Relaxed structures: I-42d SiO2(100) on Fm-3m Cs2PtCl6(100)

3 cells of SiO2(100) on 2 of Cs2PtCl6(100), with [001] along [011]; the film is strained by −1.6% and −2.0% in the plane and −0.2% along its normal. The learned potential PET-MAD placed the film on the substrate, for up to three pairs of terminations. DFT then relaxed up to 6 Å on each side of the interface, with the rest of the substrate held and the rest of the film rigid, and the same atoms of each slab alone.

The interface (48 Cl, 16 Cs, 96 O, 8 Pt and 48 Si atoms), relaxed in r2SCAN+rVV10:
216
Lattice="7.1792 0 0 0 14.3585 0 0 0 53.76" pbc="T T F"
Cl 3.586 3.583 6.946
Cl 3.586 10.762 6.946
Cs 3.584 7.176 7.058
Cs 3.584 14.355 7.058
Cl 1.931 1.933 9.314
Cl 5.252 1.936 9.308
Pt 3.591 3.585 9.298
Cl 1.926 5.231 9.308
Cl 5.25 5.236 9.306
Cl 1.931 9.112 9.314
Cl 5.252 9.115 9.308
Pt 3.591 10.765 9.298
Cl 1.926 12.41 9.308
Cl 5.25 12.415 9.306
Cl 3.592 3.588 11.632
Cl 3.592 10.767 11.632
Cs 0.002 3.587 11.855
Cs 3.591 7.175 11.911
Cs 0.002 10.766 11.855
Cs 3.591 14.354 11.911
Cl 7.177 7.177 12.109
Cl 7.177 14.356 12.109
Pt 0 0 14.449
Cl 1.654 1.654 14.449
Cl 5.526 1.654 14.449
Cl 1.654 5.526 14.449
Cl 5.526 5.526 14.449
Pt 0 7.179 14.449
Cl 1.654 8.833 14.449
Cl 5.526 8.833 14.449
Cl 1.654 12.705 14.449
Cl 5.526 12.705 14.449
Cl 0 0 16.787
Cl 0 7.179 16.787
Cs 3.59 0 16.987
Cs 0 3.59 16.987
Cs 3.59 7.179 16.987
Cs 0 10.769 16.987
Cl 3.59 3.59 17.186
Cl 3.59 10.769 17.186
Cl 1.936 1.936 19.525
Cl 5.243 1.936 19.525
Pt 3.59 3.59 19.525
Cl 1.936 5.243 19.525
Cl 5.243 5.243 19.525
Cl 1.936 9.115 19.525
Cl 5.243 9.115 19.525
Pt 3.59 10.769 19.525
Cl 1.936 12.423 19.525
Cl 5.243 12.423 19.525
Cl 3.591 3.58 21.858
Cl 3.591 10.776 21.863
Cs 3.445 14.329 21.997
Cs 7.13 3.681 22.141
Cs 3.766 7.199 22.119
Cs 7.161 10.727 22.155
Cl 0.013 7.237 22.424
Cl 6.788 0.112 22.549
Cl 1.957 5.525 24.336
Cl 1.812 1.677 24.355
Cl 1.978 8.844 24.442
Cl 1.501 12.775 24.484
Pt 0.339 7.182 24.684
Pt 0.061 0.244 24.802
Cl 5.881 5.564 24.981
Cl 5.912 8.836 24.992
Cl 5.799 2.041 25.074
Cl 5.365 13.176 25.305
Cs 1.416 3.738 27.007
O 4.062 3.935 26.997
Cl 0.722 0.342 27.127
Cl 0.924 7.027 27.071
Cs 1.176 10.712 27.153
O 3.099 12.921 27.297
Si 4.601 13.167 27.426
O 3.45 9.307 27.533
O 5.638 12.056 28.021
O 5.101 0.23 28.076
O 6.1 2.672 28.234
O 5.612 7.842 28.203
Si 4.931 3.857 28.265
Si 6.363 1.133 28.422
O 5.932 5.16 28.511
Si 6.532 6.623 28.542
Si 4.341 8.781 28.668
Si 5.506 11.474 29.537
O 5.067 9.95 29.616
O 4.124 3.53 29.683
O 7.124 0.932 29.81
O 3.653 7.832 29.849
O 0.229 6.763 29.882
O 7.043 11.539 30.124
O 4.38 12.466 30.203
O 2.022 4.918 30.413
O 1.838 9.585 30.425
O 2.205 14.227 30.371
Si 2.997 3.683 30.819
Si 1.159 0.999 30.896
O 1.999 2.387 30.928
Si 1 10.819 31.043
Si 3.118 13.065 31.024
Si 1.097 6.067 31.061
Si 2.817 8.438 31.073
O 2.096 11.911 31.492
O 1.947 7.247 31.752
O 3.703 4.024 32.248
O 0.183 5.408 32.224
O 0.386 0.717 32.305
O 3.759 8.993 32.282
O 0.269 10.184 32.327
O 3.755 13.78 32.326
O 5.61 2.401 32.881
O 5.594 7.186 32.885
O 5.604 11.978 32.873
Si 6.506 1.204 33.466
Si 4.692 3.598 33.466
Si 6.506 5.99 33.466
Si 4.692 8.384 33.466
Si 6.506 10.776 33.466
Si 4.692 13.17 33.466
O 5.597 0.01 34.049
O 5.597 4.796 34.049
O 5.597 9.582 34.049
O 0.216 1.775 34.683
O 3.8 3.026 34.682
O 0.216 6.561 34.683
O 3.8 7.813 34.682
O 0.216 11.347 34.683
O 3.8 12.599 34.682
O 2.01 0.008 35.325
O 2.01 4.795 35.325
O 2.01 9.581 35.325
Si 1.103 1.205 35.904
Si 2.916 3.597 35.904
Si 1.103 5.991 35.904
Si 2.916 8.383 35.904
Si 1.103 10.777 35.904
Si 2.916 13.169 35.904
O 2.007 2.403 36.487
O 2.007 7.189 36.487
O 2.007 11.975 36.487
O 0.21 0.633 37.12
O 3.806 4.168 37.121
O 0.21 5.419 37.12
O 3.806 8.954 37.121
O 0.21 10.206 37.12
O 3.806 13.74 37.121
O 5.599 2.401 37.763
O 5.599 7.188 37.763
O 5.599 11.974 37.763
Si 6.506 1.204 38.342
Si 4.692 3.598 38.342
Si 6.506 5.99 38.342
Si 4.692 8.384 38.342
Si 6.506 10.776 38.342
Si 4.692 13.17 38.342
O 5.597 0.01 38.925
O 5.597 4.796 38.925
O 5.597 9.582 38.925
O 0.216 1.775 39.56
O 3.8 3.026 39.558
O 0.216 6.561 39.56
O 3.8 7.813 39.558
O 0.216 11.347 39.56
O 3.8 12.599 39.558
O 2.01 0.008 40.201
O 2.01 4.795 40.201
O 2.01 9.581 40.201
Si 1.103 1.205 40.781
Si 2.916 3.597 40.781
Si 1.103 5.991 40.781
Si 2.916 8.383 40.781
Si 1.103 10.777 40.781
Si 2.916 13.169 40.781
O 2.007 2.403 41.363
O 2.007 7.189 41.363
O 2.007 11.975 41.363
O 0.173 0.634 41.983
O 3.877 4.157 41.955
O 0.173 5.42 41.983
O 3.877 8.943 41.955
O 0.173 10.207 41.983
O 3.877 13.729 41.955
O 5.748 2.506 42.892
O 5.748 7.292 42.892
O 5.748 12.078 42.892
Si 6.581 1.202 43.284
Si 4.651 3.625 43.277
Si 6.581 5.988 43.284
Si 4.651 8.411 43.277
Si 6.581 10.775 43.284
Si 4.651 13.197 43.277
O 5.541 0.087 43.853
O 5.541 4.873 43.853
O 5.541 9.659 43.853
O 3.492 2.892 44.171
O 3.492 7.678 44.171
O 3.492 12.464 44.171
O 0.66 1.645 44.329
O 0.66 6.431 44.329
O 0.66 11.217 44.329
Si 2.059 2.657 44.903
Si 2.059 7.444 44.903
Si 2.059 12.23 44.903
O 1.431 4.09 45.105
O 1.431 8.876 45.105
O 1.431 13.662 45.105
Si 0.89 0.621 45.924
Si 0.89 5.407 45.924
Si 0.89 10.193 45.924
O 2.202 1.625 46.13
O 2.202 6.412 46.13
O 2.202 11.198 46.13
O 6.833 0.519 46.794
O 6.833 5.305 46.794
O 6.833 10.091 46.794

The strained slab of I-42d SiO2(100) alone (96 O and 48 Si atoms), relaxed in r2SCAN+rVV10:
144
Lattice="7.1792 0 0 0 14.3585 0 0 0 33.6" pbc="T T F"
O 3.137 4.109 7.236
O 3.133 8.886 7.238
O 3.136 13.678 7.235
O 5.782 3.214 7.804
O 5.781 7.999 7.804
O 5.782 12.787 7.803
Si 4.448 4.184 7.98
Si 4.445 8.968 7.978
Si 4.447 13.756 7.978
O 4.957 0.756 8.721
O 4.959 5.542 8.725
O 4.954 10.329 8.717
Si 5.625 2.159 9.006
Si 5.626 6.945 9.007
Si 5.624 11.73 9.004
O 4.289 3.155 9.658
O 4.29 7.941 9.659
O 4.289 12.727 9.658
O 7.036 1.876 9.759
O 7.038 6.664 9.759
O 7.035 11.445 9.758
O 1.972 4.74 10.073
O 1.971 9.526 10.073
O 1.972 14.313 10.072
Si 1.049 1.181 10.643
Si 2.997 3.609 10.644
Si 1.05 5.968 10.643
Si 2.998 8.395 10.644
Si 1.048 10.753 10.642
Si 2.997 13.181 10.643
O 2.123 2.323 11.032
O 2.125 7.109 11.033
O 2.122 11.896 11.03
O 0.293 0.637 11.975
O 3.74 4.179 11.967
O 0.293 5.424 11.975
O 3.74 8.966 11.967
O 0.293 10.21 11.975
O 3.74 13.75 11.966
O 5.597 2.404 12.539
O 5.597 7.19 12.539
O 5.597 11.976 12.539
Si 6.508 1.209 13.14
Si 4.695 3.603 13.14
Si 6.508 5.995 13.14
Si 4.695 8.389 13.14
Si 6.508 10.782 13.14
Si 4.695 13.175 13.14
O 5.599 0.015 13.723
O 5.599 4.801 13.723
O 5.599 9.587 13.723
O 0.219 1.78 14.357
O 3.802 3.032 14.356
O 0.219 6.567 14.357
O 3.802 7.818 14.356
O 0.219 11.353 14.357
O 3.802 12.604 14.356
O 2.012 0.014 14.999
O 2.012 4.8 14.999
O 2.012 9.586 14.999
Si 1.105 1.21 15.578
Si 2.919 3.602 15.578
Si 1.105 5.996 15.578
Si 2.919 8.389 15.578
Si 1.105 10.782 15.578
Si 2.919 13.175 15.578
O 2.01 2.408 16.161
O 2.01 7.194 16.161
O 2.01 11.98 16.161
O 0.213 0.639 16.794
O 3.809 4.174 16.795
O 0.213 5.425 16.794
O 3.809 8.96 16.795
O 0.213 10.211 16.794
O 3.809 13.746 16.795
O 5.602 2.407 17.437
O 5.602 7.193 17.437
O 5.602 11.979 17.437
Si 6.508 1.209 18.016
Si 4.695 3.603 18.016
Si 6.508 5.995 18.016
Si 4.695 8.389 18.016
Si 6.508 10.782 18.016
Si 4.695 13.175 18.016
O 5.599 0.015 18.599
O 5.599 4.801 18.599
O 5.599 9.587 18.599
O 0.219 1.78 19.234
O 3.802 3.032 19.232
O 0.219 6.567 19.234
O 3.802 7.818 19.232
O 0.219 11.353 19.234
O 3.802 12.604 19.232
O 2.012 0.014 19.875
O 2.012 4.8 19.875
O 2.012 9.586 19.875
Si 1.105 1.21 20.455
Si 2.919 3.602 20.454
Si 1.105 5.996 20.455
Si 2.919 8.389 20.454
Si 1.105 10.782 20.455
Si 2.919 13.175 20.454
O 2.01 2.408 21.037
O 2.01 7.194 21.037
O 2.01 11.98 21.037
O 3.88 4.162 21.628
O 3.88 8.948 21.628
O 3.88 13.734 21.628
O 0.175 0.64 21.657
O 0.175 5.426 21.657
O 0.175 10.212 21.657
O 5.751 2.511 22.566
O 5.751 7.297 22.566
O 5.751 12.084 22.566
Si 6.583 1.208 22.958
Si 4.653 3.63 22.951
Si 6.583 5.994 22.958
Si 4.653 8.416 22.951
Si 6.583 10.78 22.958
Si 4.653 13.203 22.951
O 5.544 0.092 23.527
O 5.544 4.878 23.527
O 5.544 9.665 23.527
O 3.495 2.897 23.845
O 3.495 7.683 23.845
O 3.495 12.469 23.845
O 0.663 1.651 24.003
O 0.663 6.437 24.003
O 0.663 11.223 24.003
Si 2.062 2.663 24.576
Si 2.062 7.449 24.576
Si 2.062 12.235 24.576
O 1.433 4.095 24.779
O 1.433 8.881 24.779
O 1.433 13.668 24.779
Si 0.892 0.626 25.598
Si 0.892 5.412 25.598
Si 0.892 10.199 25.598
O 2.204 1.631 25.804
O 2.204 6.417 25.804
O 2.204 11.203 25.804
O 6.836 0.524 26.468
O 6.836 5.31 26.468
O 6.836 10.096 26.468
